Relaxed structures: R-3m Sb(0001) on Fm-3m ZrN(100)

10 cells of Sb(0001) on 15 of ZrN(100), with [10-10] along [01-3]; the film is strained by +0.4% and −3.4% in the plane and +2.1% along its normal. The learned potential PET-MAD placed the film on the substrate, for up to three pairs of terminations. DFT then relaxed up to 6 Å on each side of the interface, with the rest of the substrate held and the rest of the film rigid, and the same atoms of each slab alone.

The interface (N90Sb80Zr90), relaxed in r2SCAN+rVV10:
260
Lattice="3.2387 6.4773 0 -19.432 9.716 0 0 0 40.96" pbc="T T F"
N -6.473 3.24 6.654
N -3.234 3.24 6.654
N 0.004 3.24 6.654
N -12.95 6.478 6.654
N -9.712 6.478 6.654
N -6.473 6.478 6.654
N -3.234 6.478 6.654
N 0.004 6.478 6.654
N -19.428 9.717 6.654
N -16.189 9.717 6.654
N -12.95 9.717 6.654
N -9.712 9.717 6.654
N -6.473 9.717 6.654
N -16.189 12.956 6.654
N -12.95 12.956 6.654
Zr -1.618 1.62 6.857
Zr -8.095 4.858 6.857
Zr -4.856 4.858 6.857
Zr -1.618 4.858 6.857
Zr 1.621 4.858 6.857
Zr -14.572 8.097 6.857
Zr -11.334 8.097 6.857
Zr -8.095 8.097 6.857
Zr -4.856 8.097 6.857
Zr -1.618 8.097 6.857
Zr -17.811 11.336 6.857
Zr -14.572 11.336 6.857
Zr -11.334 11.336 6.857
Zr -8.095 11.336 6.857
Zr -14.572 14.574 6.857
N -1.617 1.619 9.009
Zr -3.239 3.237 9.042
Zr 0 3.237 9.042
N -8.095 4.857 9.009
N -4.856 4.857 9.009
N -1.617 4.857 9.009
N 1.621 4.857 9.009
Zr -9.716 6.476 9.042
Zr -6.478 6.476 9.042
Zr -3.239 6.476 9.042
Zr 0 6.476 9.042
Zr 3.238 6.476 9.042
N -14.572 8.096 9.009
N -11.333 8.096 9.009
N -8.095 8.096 9.009
N -4.856 8.096 9.009
N -1.617 8.096 9.009
Zr -16.194 9.715 9.042
Zr -12.955 9.715 9.042
Zr -9.716 9.715 9.042
Zr -6.478 9.715 9.042
Zr -3.239 9.715 9.042
N -17.811 11.335 9.009
N -14.572 11.335 9.009
N -11.333 11.335 9.009
N -8.095 11.335 9.009
Zr -16.194 12.954 9.042
Zr -12.955 12.954 9.042
Zr -9.716 12.954 9.042
N -14.572 14.573 9.009
N 0 0 11.318
Zr -1.619 1.619 11.318
N -6.477 3.239 11.318
N -3.239 3.239 11.318
N 0 3.239 11.318
Zr -8.097 4.858 11.318
Zr -4.858 4.858 11.318
Zr -1.619 4.858 11.318
Zr 1.619 4.858 11.318
N -12.955 6.477 11.318
N -9.716 6.477 11.318
N -6.477 6.477 11.318
N -3.239 6.477 11.318
N 0 6.477 11.318
Zr -14.574 8.097 11.318
Zr -11.335 8.097 11.318
Zr -8.097 8.097 11.318
Zr -4.858 8.097 11.318
Zr -1.619 8.097 11.318
N -16.193 9.716 11.318
N -12.955 9.716 11.318
N -9.716 9.716 11.318
N -6.477 9.716 11.318
Zr -17.813 11.335 11.318
Zr -14.574 11.335 11.318
Zr -11.335 11.335 11.318
Zr -8.097 11.335 11.318
N -16.193 12.955 11.318
N -12.955 12.955 11.318
Zr -14.574 14.574 11.318
Zr 0 0 13.608
N -1.619 1.619 13.608
Zr -6.477 3.239 13.608
Zr -3.239 3.239 13.608
Zr 0 3.239 13.608
N -8.097 4.858 13.608
N -4.858 4.858 13.608
N -1.619 4.858 13.608
N 1.619 4.858 13.608
Zr -12.955 6.477 13.608
Zr -9.716 6.477 13.608
Zr -6.477 6.477 13.608
Zr -3.239 6.477 13.608
Zr 0 6.477 13.608
N -14.574 8.097 13.608
N -11.335 8.097 13.608
N -8.097 8.097 13.608
N -4.858 8.097 13.608
N -1.619 8.097 13.608
Zr -16.193 9.716 13.608
Zr -12.955 9.716 13.608
Zr -9.716 9.716 13.608
Zr -6.477 9.716 13.608
N -17.813 11.335 13.608
N -14.574 11.335 13.608
N -11.335 11.335 13.608
N -8.097 11.335 13.608
Zr -16.193 12.955 13.608
Zr -12.955 12.955 13.608
N -14.574 14.574 13.608
Zr -1.632 1.609 15.875
Zr 1.595 4.847 15.882
Zr -8.095 4.857 15.883
Zr -4.851 4.869 15.878
Zr -1.624 4.859 15.877
N -0.009 6.473 15.929
Zr -14.583 8.098 15.896
Zr -11.324 8.099 15.89
Zr -8.09 8.115 15.889
Zr -4.843 8.105 15.878
Zr -1.632 8.081 15.875
N -16.201 9.713 15.949
N -6.469 9.72 15.947
Zr -17.817 11.332 15.887
Zr -14.579 11.331 15.893
Zr -11.335 11.336 15.897
Zr -8.087 11.345 15.887
Zr -14.571 14.561 15.886
N -6.468 3.248 15.957
N -3.247 3.235 15.964
N -0.015 3.227 15.96
N -12.953 6.481 15.977
N -9.707 6.486 15.961
N -6.476 6.484 15.973
N -3.241 6.477 15.954
N 3.232 6.466 15.967
N -12.954 9.714 15.977
N -9.713 9.725 15.957
N -12.957 12.949 15.954
N -16.202 12.951 15.968
N -1.658 1.589 18.125
Zr -3.252 3.235 18.137
N -1.645 4.835 18.14
N 1.573 4.847 18.127
N -8.074 4.862 18.145
N -4.838 4.887 18.07
Zr 3.221 6.461 18.138
N -4.826 8.105 18.089
N -1.63 8.096 18.13
Zr -6.459 3.247 18.188
Zr -0.032 3.207 18.178
Zr -12.953 6.487 18.176
Zr -9.685 6.484 18.179
Zr -6.458 6.487 18.158
Zr -3.238 6.48 18.235
Zr -0.004 6.462 18.17
N -14.603 8.094 18.161
N -11.302 8.103 18.156
N -8.085 8.11 18.157
Zr -16.208 9.719 18.179
Zr -12.957 9.706 18.182
Zr -9.701 9.734 18.181
Zr -6.462 9.726 18.19
N -17.841 11.328 18.165
N -14.596 11.331 18.167
N -11.333 11.332 18.173
N -8.072 11.356 18.16
Zr -12.961 12.94 18.182
Zr -16.222 12.963 18.171
N -14.588 14.566 18.17
Sb -5.273 3.974 20.965
Sb -5.802 8.793 21.017
Sb -0.84 6.407 21.07
Sb -12.854 8.134 21.099
Sb -0.892 2.408 21.192
Sb -13.001 12.341 21.25
Sb -16.78 14.2 21.188
Sb -8.923 6.235 21.266
Sb -3.901 6.51 21.301
Sb -16.49 10.046 21.263
Sb -9.307 10.382 21.253
Sb -3.478 2.253 22.586
Sb -7.577 4.131 22.737
Sb -11.389 6.144 22.73
Sb -18.973 10.014 22.711
Sb 0.275 4.465 22.793
Sb -15.151 8.03 22.791
Sb -7.935 8.439 22.827
Sb -11.694 10.285 22.802
Sb -15.414 12.255 22.788
Sb -2.433 4.449 25.019
Sb -6.342 6.382 25.011
Sb 1.109 6.73 25.021
Sb -10.267 8.319 25.043
Sb -2.775 8.634 25.016
Sb -6.683 10.607 25.007
Sb -17.981 12.185 25.035
Sb -10.565 12.499 25.027
Sb -14.447 14.48 25.038
Sb -14.115 10.259 25.056
Sb -1.028 2.425 26.567
Sb -4.914 4.368 26.567
Sb -8.8 6.311 26.567
Sb -1.351 6.635 26.567
Sb -12.687 8.254 26.567
Sb -5.238 8.578 26.567
Sb -16.573 10.197 26.567
Sb -9.124 10.521 26.567
Sb -13.011 12.464 26.567
Sb -16.897 14.408 26.567
Sb -3.521 2.3 28.873
Sb -7.407 4.243 28.873
Sb 0.042 4.567 28.873
Sb -11.293 6.186 28.873
Sb -3.844 6.51 28.873
Sb -15.18 8.129 28.873
Sb -7.731 8.453 28.873
Sb -19.066 10.072 28.873
Sb -11.617 10.396 28.873
Sb -15.504 12.339 28.873
Sb -2.427 4.487 30.398
Sb -6.313 6.43 30.398
Sb 1.136 6.754 30.398
Sb -10.199 8.373 30.398
Sb -2.75 8.697 30.398
Sb -14.086 10.316 30.398
Sb -6.637 10.64 30.398
Sb -17.972 12.26 30.398
Sb -10.523 12.583 30.398
Sb -14.41 14.527 30.398
Sb -0.995 2.497 32.773
Sb -4.882 4.441 32.773
Sb -8.768 6.384 32.773
Sb -1.319 6.708 32.773
Sb -12.654 8.327 32.773
Sb -5.205 8.651 32.773
Sb -16.541 10.27 32.773
Sb -9.092 10.594 32.773
Sb -12.978 12.537 32.773
Sb -16.865 14.48 32.773
Sb -3.465 2.416 34.301
Sb -7.351 4.359 34.301
Sb 0.098 4.683 34.301
Sb -11.238 6.302 34.301
Sb -3.789 6.626 34.301
Sb -15.124 8.245 34.301
Sb -7.675 8.569 34.301
Sb -19.011 10.189 34.301
Sb -11.562 10.513 34.301
Sb -15.448 12.456 34.301

The strained slab of R-3m Sb(0001) alone (Sb80), relaxed in r2SCAN+rVV10:
80
Lattice="3.2387 6.4773 0 -19.432 9.716 0 0 0 26.88" pbc="T T F"
Sb -1.117 2.3 6.868
Sb -5.002 4.242 6.868
Sb -8.889 6.184 6.868
Sb -1.441 6.509 6.867
Sb -12.775 8.128 6.87
Sb -5.326 8.452 6.866
Sb -16.663 10.071 6.869
Sb -9.213 10.394 6.869
Sb -13.1 12.34 6.868
Sb -16.985 14.282 6.869
Sb -3.586 2.218 8.407
Sb -7.472 4.161 8.406
Sb -0.023 4.487 8.407
Sb -11.358 6.104 8.407
Sb -3.909 6.43 8.406
Sb -15.244 8.048 8.406
Sb -7.794 8.371 8.406
Sb -19.132 9.993 8.407
Sb -11.683 10.317 8.406
Sb -15.569 12.258 8.406
Sb -2.482 4.429 10.759
Sb -6.368 6.372 10.759
Sb 1.081 6.696 10.76
Sb -10.254 8.316 10.759
Sb -2.805 8.639 10.759
Sb -14.141 10.258 10.759
Sb -6.692 10.582 10.759
Sb -18.027 12.202 10.759
Sb -10.578 12.525 10.759
Sb -14.465 14.469 10.758
Sb -1.06 2.414 12.29
Sb -4.946 4.357 12.29
Sb -8.833 6.3 12.29
Sb -1.384 6.624 12.29
Sb -12.719 8.243 12.29
Sb -5.27 8.567 12.29
Sb -16.605 10.187 12.29
Sb -9.156 10.51 12.29
Sb -13.043 12.454 12.29
Sb -16.929 14.397 12.29
Sb -3.553 2.289 14.596
Sb -7.439 4.232 14.596
Sb 0.01 4.556 14.596
Sb -11.326 6.175 14.596
Sb -3.877 6.499 14.596
Sb -15.212 8.118 14.596
Sb -7.763 8.442 14.596
Sb -19.098 10.062 14.596
Sb -11.649 10.385 14.596
Sb -15.536 12.329 14.596
Sb -2.459 4.476 16.122
Sb -6.345 6.419 16.122
Sb 1.104 6.743 16.122
Sb -10.232 8.362 16.122
Sb -2.783 8.686 16.122
Sb -14.118 10.306 16.122
Sb -6.669 10.63 16.122
Sb -18.005 12.249 16.122
Sb -10.556 12.573 16.122
Sb -14.442 14.516 16.122
Sb -1.028 2.486 18.497
Sb -4.914 4.43 18.497
Sb -8.8 6.373 18.497
Sb -1.351 6.697 18.497
Sb -12.687 8.316 18.497
Sb -5.238 8.64 18.497
Sb -16.573 10.259 18.497
Sb -9.124 10.583 18.497
Sb -13.011 12.526 18.497
Sb -16.897 14.47 18.497
Sb -3.497 2.405 20.025
Sb -7.384 4.348 20.025
Sb 0.065 4.672 20.025
Sb -11.27 6.292 20.025
Sb -3.821 6.615 20.025
Sb -15.156 8.235 20.025
Sb -7.707 8.559 20.025
Sb -19.043 10.178 20.025
Sb -11.594 10.502 20.025
Sb -15.48 12.445 20.025
